Relaxed structures: P42/n Nb3Si(110) on Pm-3m Sr3BiN(110)

1 cell of Nb3Si(110) on 2 of Sr3BiN(110), with [001] along [001]; the film is strained by +2.1% and +0.3% in the plane and −0.8% along its normal. The learned potential PET-MAD placed the film on the substrate, for up to three pairs of terminations. DFT then relaxed up to 6 Å on each side of the interface, with the rest of the substrate held and the rest of the film rigid, and the same atoms of each slab alone.

The interface (12 Bi, 12 N, 48 Nb, 16 Si and 36 Sr atoms), relaxed in r2SCAN+rVV10:
124
Lattice="5.2091 0 0 0 14.7337 0 0 0 50.4" pbc="T T F"
Sr 2.605 2.093 7.244
Sr 2.605 9.46 7.244
N 2.601 0.215 8.637
Sr 0.003 7.148 8.568
N 2.601 7.582 8.637
Sr 0.003 14.515 8.568
Bi 0.001 3.574 8.775
Bi 0.001 10.941 8.775
Sr 2.607 5.397 10.304
Sr 2.607 12.764 10.304
Sr 2.605 1.712 10.653
Sr 2.605 9.079 10.653
Bi 0 0 12.33
Sr 0 3.683 12.33
N 2.605 3.683 12.33
Bi 0 7.367 12.33
Sr 0 11.05 12.33
N 2.605 11.05 12.33
Sr 2.605 1.842 14.172
Sr 2.605 5.525 14.172
Sr 2.605 9.209 14.172
Sr 2.605 12.892 14.172
Sr 0 0 16.014
N 2.605 0 16.014
Bi 0 3.683 16.014
Sr 0 7.367 16.014
N 2.605 7.367 16.014
Bi 0 11.05 16.014
Sr 2.605 1.842 17.855
Sr 2.605 5.525 17.855
Sr 2.605 9.209 17.855
Sr 2.605 12.892 17.855
Bi 0 0 19.697
Sr 0 3.683 19.697
N 2.605 3.683 19.697
Bi 0 7.367 19.697
Sr 0 11.05 19.697
N 2.605 11.05 19.697
Sr 2.605 1.842 21.539
Sr 2.605 5.525 21.539
Sr 2.605 9.209 21.539
Sr 2.605 12.892 21.539
Sr 0.036 7.365 23.323
Sr 5.172 14.732 23.322
Bi 0.012 3.664 23.433
N 2.651 7.348 23.441
Bi 5.196 11.031 23.433
N 2.557 14.715 23.44
Sr 2.548 1.707 25.224
Sr 2.676 5.552 25.154
Sr 2.659 9.074 25.225
Sr 2.531 12.919 25.154
Bi 5.042 0 26.755
Bi 0.166 7.369 26.757
Sr 0.151 3.51 28.018
Sr 5.052 10.882 28.016
N 2.78 3.964 28.525
N 2.423 11.333 28.524
Sr 2.885 6.602 28.706
Sr 2.323 13.972 28.707
Nb 2.835 3.63 30.39
Nb 2.366 10.996 30.388
Nb 1.101 8.254 30.941
Nb 4.096 0.889 30.953
Si 0.248 3.077 31.02
Si 4.953 10.442 31.018
Nb 5.071 5.636 31.344
Nb 0.128 13.001 31.345
Si 2.45 6.024 31.552
Si 2.749 13.388 31.554
Nb 1.515 0.992 32.072
Nb 3.686 8.359 32.073
Nb 4.131 2.518 33.338
Nb 1.399 4.082 33.256
Nb 1.071 9.885 33.335
Nb 3.801 11.446 33.255
Nb 1.15 7.163 33.585
Nb 4.05 14.527 33.589
Nb 3.822 5.566 33.702
Nb 1.377 12.932 33.703
Nb 1.483 1.252 34.775
Nb 3.717 8.618 34.774
Si 2.763 3.525 35.364
Si 2.437 10.891 35.363
Si 5.051 6.59 35.79
Si 0.15 13.96 35.794
Nb 0.118 3.935 35.88
Nb 5.082 11.307 35.88
Nb 2.481 6.036 36.107
Nb 2.717 13.401 36.107
Nb 3.975 1.347 36.373
Nb 1.223 8.716 36.369
Nb 1.222 1.012 37.744
Nb 3.977 8.379 37.743
Nb 2.477 3.693 38.001
Nb 2.72 11.063 38.001
Nb 0.121 5.795 38.228
Nb 5.082 13.156 38.23
Si 5.05 3.142 38.316
Si 0.148 10.505 38.317
Si 2.759 6.178 38.724
Si 2.444 13.547 38.723
Nb 3.729 1.101 39.306
Nb 1.474 8.466 39.302
Nb 3.845 4.153 40.429
Nb 1.356 11.518 40.43
Nb 1.176 2.575 40.542
Nb 4.026 9.939 40.543
Nb 4.12 7.205 40.742
Nb 1.083 14.57 40.745
Nb 1.412 5.637 40.841
Nb 3.789 13.002 40.842
Nb 3.757 1.329 41.976
Nb 1.453 8.695 41.973
Si 2.508 3.65 42.615
Si 2.694 11.014 42.617
Nb 5.125 4.07 42.837
Nb 0.077 11.432 42.838
Nb 2.809 6.201 43.096
Nb 2.399 13.559 43.101
Nb 1.161 1.469 43.177
Si 0.216 6.644 43.166
Nb 4.04 8.835 43.181
Si 4.994 14.007 43.17

The strained slab of P42/n Nb3Si(110) alone (48 Nb and 16 Si atoms), relaxed in r2SCAN+rVV10:
64
Lattice="5.2091 0 0 0 14.7337 0 0 0 25.6" pbc="T T F"
Nb 4.031 0.886 6.626
Nb 1.164 8.252 6.623
Si 0.239 3.051 6.716
Si 4.957 10.418 6.715
Nb 2.83 3.485 6.777
Nb 2.366 10.853 6.776
Nb 5.114 5.639 7.066
Nb 0.081 13.005 7.067
Si 2.512 6.075 7.178
Si 2.683 13.443 7.179
Nb 1.475 1 7.87
Nb 3.721 8.367 7.87
Nb 1.428 4.07 9.005
Nb 3.768 11.436 9.004
Nb 4.141 2.495 9.116
Nb 1.055 9.863 9.114
Nb 1.162 7.139 9.305
Nb 4.034 14.504 9.307
Nb 3.827 5.555 9.421
Nb 1.368 12.923 9.422
Nb 1.472 1.25 10.568
Nb 3.724 8.617 10.567
Si 2.767 3.516 11.125
Si 2.429 10.883 11.124
Si 5.049 6.578 11.538
Si 0.148 13.948 11.542
Nb 0.116 3.923 11.627
Nb 5.08 11.294 11.627
Nb 2.479 6.024 11.855
Nb 2.715 13.388 11.855
Nb 3.973 1.335 12.121
Nb 1.221 8.704 12.117
Nb 1.22 0.999 13.492
Nb 3.974 8.367 13.491
Nb 2.475 3.68 13.749
Nb 2.718 11.05 13.748
Nb 0.119 5.783 13.976
Nb 5.08 13.144 13.978
Si 5.047 3.129 14.064
Si 0.146 10.492 14.065
Si 2.757 6.165 14.472
Si 2.442 13.535 14.471
Nb 1.472 8.453 15.05
Nb 3.727 1.088 15.053
Nb 3.843 4.141 16.177
Nb 1.354 11.506 16.177
Nb 1.174 2.563 16.289
Nb 4.024 9.927 16.291
Nb 4.118 7.192 16.49
Nb 1.081 14.558 16.493
Nb 1.41 5.625 16.589
Nb 3.787 12.989 16.59
Nb 3.755 1.316 17.724
Nb 1.451 8.683 17.721
Si 2.506 3.637 18.362
Si 2.692 11.002 18.365
Nb 5.123 4.057 18.585
Nb 0.075 11.42 18.586
Nb 2.807 6.189 18.844
Nb 2.397 13.547 18.849
Nb 1.159 1.457 18.925
Si 0.214 6.631 18.913
Nb 4.038 8.822 18.929
Si 4.992 13.995 18.918

The interface (12 Bi, 12 N, 48 Nb, 16 Si and 36 Sr atoms), relaxed in r2SCAN+rVV10:
124
Lattice="5.2091 0 0 0 14.7337 0 0 0 50.4" pbc="T T F"
Sr 2.605 2.093 7.023
Sr 2.605 9.46 7.023
Sr 0.003 7.148 8.347
Sr 0.003 14.515 8.347
N 2.601 0.215 8.416
N 2.601 7.582 8.416
Bi 0.001 3.574 8.554
Bi 0.001 10.941 8.554
Sr 2.607 5.397 10.083
Sr 2.607 12.764 10.083
Sr 2.605 1.712 10.432
Sr 2.605 9.079 10.432
Bi 0 0 12.109
Sr 0 3.683 12.109
N 2.605 3.683 12.109
Bi 0 7.367 12.109
Sr 0 11.05 12.109
N 2.605 11.05 12.109
Sr 2.605 1.842 13.951
Sr 2.605 5.525 13.951
Sr 2.605 9.209 13.951
Sr 2.605 12.892 13.951
Sr 0 0 15.793
N 2.605 0 15.793
Bi 0 3.683 15.793
Sr 0 7.367 15.793
N 2.605 7.367 15.793
Bi 0 11.05 15.793
Sr 2.605 1.842 17.634
Sr 2.605 5.525 17.634
Sr 2.605 9.209 17.634
Sr 2.605 12.892 17.634
Bi 0 0 19.476
Sr 0 3.683 19.476
N 2.605 3.683 19.476
Bi 0 7.367 19.476
Sr 0 11.05 19.476
N 2.605 11.05 19.476
Sr 2.605 1.842 21.318
Sr 2.605 5.525 21.318
Sr 2.605 9.209 21.318
Sr 2.605 12.892 21.318
Sr 5.187 0.001 23.119
Sr 0.019 7.367 23.12
Bi 0.02 3.69 23.183
N 2.626 7.358 23.231
Bi 5.184 11.056 23.182
N 2.579 14.725 23.231
Sr 2.603 1.742 24.977
Sr 2.684 5.594 24.982
Sr 2.6 9.109 24.976
Sr 2.52 12.961 24.981
Bi 5.13 0.092 26.567
Bi 0.068 7.461 26.568
Sr 0.627 3.375 28.302
Sr 4.561 10.747 28.305
N 3.114 4.163 28.555
Sr 2.769 6.68 28.62
N 2.076 11.535 28.558
Sr 2.428 14.05 28.622
Nb 3.49 3.85 30.368
Nb 1.692 11.221 30.368
Si 2.365 1.553 30.868
Si 2.813 8.919 30.867
Si 5.048 5.885 31.201
Si 0.127 13.253 31.201
Nb 5.003 1.224 31.448
Nb 0.176 8.592 31.447
Nb 2.498 6.413 31.795
Nb 2.676 13.78 31.795
Nb 1.129 3.781 31.927
Nb 4.05 11.147 31.928
Nb 3.964 4.218 33.368
Nb 1.214 11.585 33.369
Nb 2.714 1.542 33.487
Nb 2.465 8.908 33.486
Nb 0.084 6.778 33.722
Nb 5.096 14.147 33.724
Si 0.14 2.065 33.861
Si 5.038 9.431 33.86
Si 2.747 6.431 34.305
Si 2.432 13.799 34.305
Nb 1.487 4.132 34.85
Nb 3.691 11.498 34.85
Nb 1.363 1.076 36.005
Nb 3.816 8.439 36.005
Nb 4.068 2.721 36.091
Nb 1.111 10.083 36.089
Nb 4.065 5.376 36.268
Nb 1.365 7.018 36.35
Nb 1.113 12.741 36.265
Nb 3.812 14.386 36.351
Nb 1.461 3.955 37.488
Nb 3.719 11.321 37.486
Si 2.747 1.678 38.087
Si 2.433 9.046 38.086
Si 0.14 6 38.497
Si 5.041 13.37 38.493
Nb 0.107 1.292 38.582
Nb 5.072 8.654 38.582
Nb 2.714 6.553 38.753
Nb 2.467 13.92 38.755
Nb 3.96 3.871 39.105
Nb 1.219 11.236 39.101
Nb 1.249 4.162 40.399
Nb 3.931 11.53 40.399
Nb 2.466 1.447 40.751
Nb 2.72 8.812 40.751
Nb 5.101 6.754 40.94
Nb 0.087 14.117 40.936
Si 5.021 2.07 41.019
Si 0.162 9.441 41.016
Si 2.502 6.273 41.325
Si 2.685 13.644 41.329
Nb 3.799 4.075 42.221
Nb 1.392 11.44 42.219
Nb 3.801 0.801 43.033
Nb 1.374 8.165 43.029
Nb 1.297 2.732 43.079
Nb 3.886 10.098 43.078
Nb 1.205 5.224 43.272
Nb 3.981 12.588 43.273
Nb 3.872 6.835 43.371
Nb 1.299 14.216 43.361

The strained slab of P42/n Nb3Si(110) alone (48 Nb and 16 Si atoms), relaxed in r2SCAN+rVV10:
64
Lattice="5.2091 0 0 0 14.7337 0 0 0 25.6" pbc="T T F"
Si 2.349 1.614 6.52
Nb 3.743 3.806 6.494
Si 2.812 8.981 6.519
Nb 1.418 11.174 6.493
Si 5.204 5.961 6.979
Si 5.166 13.328 6.979
Nb 4.983 1.305 7.178
Nb 0.178 8.672 7.176
Nb 2.636 6.525 7.384
Nb 2.525 13.892 7.384
Nb 1.272 3.834 7.733
Nb 3.889 11.2 7.733
Nb 4.026 4.272 9.088
Nb 1.136 11.639 9.087
Nb 2.732 1.534 9.193
Nb 2.429 8.9 9.192
Nb 0.116 6.855 9.477
Nb 5.046 14.222 9.478
Si 0.166 2.104 9.595
Si 4.994 9.47 9.594
Si 2.756 6.435 9.982
Si 2.406 13.803 9.982
Nb 1.492 4.142 10.618
Nb 3.67 11.509 10.617
Nb 1.354 1.073 11.721
Nb 3.808 8.436 11.721
Nb 4.059 2.717 11.807
Nb 1.103 10.08 11.805
Nb 4.057 5.373 11.983
Nb 1.104 12.738 11.981
Nb 1.357 7.014 12.066
Nb 3.804 14.382 12.067
Nb 1.452 3.952 13.204
Nb 3.711 11.318 13.202
Si 2.738 1.675 13.803
Si 2.424 9.043 13.802
Si 0.132 5.997 14.213
Si 5.032 13.367 14.209
Nb 0.099 1.289 14.298
Nb 5.063 8.65 14.298
Nb 2.705 6.55 14.469
Nb 2.459 13.916 14.471
Nb 3.951 3.868 14.821
Nb 1.21 11.233 14.817
Nb 1.241 4.159 16.115
Nb 3.922 11.527 16.115
Nb 2.458 1.444 16.467
Nb 2.711 8.809 16.466
Si 5.012 2.067 16.735
Nb 5.092 6.751 16.656
Si 0.154 9.438 16.732
Nb 0.078 14.114 16.652
Si 2.494 6.27 17.041
Si 2.677 13.641 17.045
Nb 3.791 4.072 17.936
Nb 1.383 11.437 17.935
Nb 3.792 0.798 18.749
Nb 1.365 8.161 18.745
Nb 1.289 2.729 18.794
Nb 3.878 10.095 18.794
Nb 1.196 5.221 18.988
Nb 3.972 12.585 18.988
Nb 3.864 6.832 19.087
Nb 1.291 14.212 19.077

The interface (12 Bi, 12 N, 48 Nb, 16 Si and 36 Sr atoms), relaxed in r2SCAN+rVV10:
124
Lattice="5.2091 0 0 0 14.7337 0 0 0 50.4" pbc="T T F"
Sr 2.605 2.093 6.911
Sr 2.605 9.46 6.911
Sr 0.003 7.148 8.235
Sr 0.003 14.515 8.235
N 2.601 0.215 8.304
N 2.601 7.582 8.304
Bi 0.001 3.574 8.442
Bi 0.001 10.941 8.442
Sr 2.607 5.397 9.971
Sr 2.607 12.764 9.971
Sr 2.605 1.712 10.32
Sr 2.605 9.079 10.32
Bi 0 0 11.997
Sr 0 3.683 11.997
N 2.605 3.683 11.997
Bi 0 7.367 11.997
Sr 0 11.05 11.997
N 2.605 11.05 11.997
Sr 2.605 1.842 13.839
Sr 2.605 5.525 13.839
Sr 2.605 9.209 13.839
Sr 2.605 12.892 13.839
Sr 0 0 15.681
N 2.605 0 15.681
Bi 0 3.683 15.681
Sr 0 7.367 15.681
N 2.605 7.367 15.681
Bi 0 11.05 15.681
Sr 2.605 1.842 17.523
Sr 2.605 5.525 17.523
Sr 2.605 9.209 17.523
Sr 2.605 12.892 17.523
Bi 0 0 19.364
Sr 0 3.683 19.364
N 2.605 3.683 19.364
Bi 0 7.367 19.364
Sr 0 11.05 19.364
N 2.605 11.05 19.364
Sr 2.605 1.842 21.206
Sr 2.605 5.525 21.206
Sr 2.605 9.209 21.206
Sr 2.605 12.892 21.206
Sr 5.144 7.35 23.001
Sr 0.062 14.716 23.002
Bi 5.189 3.672 23.073
N 2.527 7.352 23.113
Bi 0.017 11.039 23.073
N 2.678 14.718 23.113
Sr 2.68 1.716 24.858
Sr 2.449 5.606 24.882
Sr 2.523 9.083 24.859
Sr 2.754 12.972 24.884
Bi 0.235 0.025 26.459
Bi 4.965 7.392 26.457
Sr 4.663 3.623 27.976
Sr 0.527 10.991 27.974
N 2.069 4.171 28.576
N 3.124 11.538 28.571
Sr 2.046 6.762 28.71
Sr 3.147 14.129 28.71
Nb 1.728 3.786 30.391
Nb 3.455 11.154 30.389
Nb 4.329 5.372 31.152
Nb 0.853 12.739 31.152
Nb 1.212 0.729 31.261
Nb 3.979 2.357 31.272
Nb 3.969 8.097 31.264
Nb 1.202 9.726 31.272
Nb 1.55 6.573 32.12
Nb 3.632 13.94 32.119
Si 2.695 4.282 32.861
Si 2.486 11.649 32.861
Nb 0.091 3.822 33.342
Nb 5.091 11.188 33.343
Si 4.965 1.129 33.353
Si 0.217 8.496 33.355
Nb 2.406 1.765 33.548
Nb 2.775 9.133 33.549
Nb 3.984 6.406 33.893
Nb 1.197 13.773 33.892
Nb 1.242 6.74 35.238
Nb 3.938 14.108 35.237
Nb 2.489 4.077 35.5
Nb 2.691 11.444 35.5
Nb 0.119 1.993 35.721
Nb 5.065 9.361 35.723
Si 5.04 4.625 35.806
Si 0.139 11.995 35.807
Si 2.75 1.589 36.213
Si 2.435 8.953 36.213
Nb 3.722 6.675 36.816
Nb 1.462 14.044 36.816
Nb 3.817 3.612 37.95
Nb 1.112 5.256 38.035
Nb 1.364 10.982 37.951
Nb 4.069 12.627 38.037
Nb 4.066 0.549 38.213
Nb 1.114 7.914 38.21
Nb 1.367 2.19 38.295
Nb 3.813 9.558 38.296
Nb 3.695 6.49 39.386
Nb 1.488 13.859 39.386
Si 2.433 4.182 40.045
Si 2.75 11.548 40.045
Si 0.165 1.162 40.426
Si 5.018 8.53 40.421
Nb 5.067 3.767 40.548
Nb 0.118 11.137 40.547
Nb 2.728 1.7 40.839
Nb 2.455 9.067 40.842
Nb 1.147 6.356 40.915
Nb 4.038 13.722 40.916
Nb 3.904 6.794 42.256
Nb 1.286 14.161 42.255
Nb 2.5 4.114 42.652
Nb 2.686 11.48 42.653
Nb 5.011 1.983 42.848
Nb 0.181 9.348 42.842
Si 5.147 4.664 43.056
Si 0.039 12.031 43.057
Si 2.368 1.667 43.488
Nb 1.469 6.826 43.505
Si 2.824 9.03 43.488
Nb 3.72 14.195 43.506

The strained slab of P42/n Nb3Si(110) alone (48 Nb and 16 Si atoms), relaxed in r2SCAN+rVV10:
64
Lattice="5.2091 0 0 0 14.7337 0 0 0 25.6" pbc="T T F"
Nb 1.367 3.768 6.48
Nb 3.806 11.138 6.48
Nb 4.048 5.392 6.636
Nb 1.126 12.758 6.636
Nb 1.234 0.612 6.802
Nb 3.938 7.98 6.804
Nb 3.804 2.458 6.857
Nb 1.369 9.826 6.858
Nb 1.435 6.547 7.645
Nb 3.739 13.914 7.644
Si 2.662 4.347 8.566
Si 2.513 11.715 8.567
Si 4.963 1.137 8.875
Nb 0.06 3.83 8.932
Si 0.211 8.504 8.876
Nb 5.114 11.197 8.934
Nb 2.405 1.782 9.108
Nb 2.769 9.149 9.108
Nb 3.945 6.443 9.491
Nb 1.228 13.809 9.491
Nb 1.235 6.7 10.78
Nb 3.938 14.068 10.78
Nb 2.464 4.027 11.136
Nb 2.708 11.394 11.137
Nb 0.115 1.944 11.291
Nb 5.061 9.312 11.292
Si 5.037 4.585 11.393
Si 0.135 11.956 11.394
Si 2.746 1.549 11.8
Si 2.431 8.913 11.8
Nb 3.718 6.635 12.403
Nb 1.458 14.005 12.403
Nb 3.814 3.572 13.537
Nb 1.36 10.942 13.538
Nb 1.109 5.216 13.622
Nb 4.065 12.587 13.624
Nb 4.063 0.509 13.8
Nb 1.11 7.874 13.797
Nb 1.363 2.151 13.882
Nb 3.81 9.519 13.883
Nb 3.691 6.451 14.973
Nb 1.484 13.819 14.973
Si 2.429 4.142 15.632
Si 2.747 11.508 15.632
Si 0.162 1.122 16.013
Si 5.014 8.49 16.008
Nb 5.063 3.728 16.135
Nb 0.114 11.097 16.134
Nb 2.725 1.66 16.426
Nb 2.451 9.027 16.429
Nb 1.143 6.316 16.502
Nb 4.034 13.683 16.503
Nb 3.9 6.754 17.843
Nb 1.282 14.121 17.842
Nb 2.496 4.074 18.239
Nb 2.683 11.441 18.24
Nb 5.007 1.943 18.435
Nb 0.177 9.308 18.429
Si 5.144 4.624 18.643
Si 0.035 11.991 18.644
Si 2.365 1.627 19.075
Nb 1.466 6.786 19.091
Si 2.82 8.991 19.075
Nb 3.716 14.156 19.093
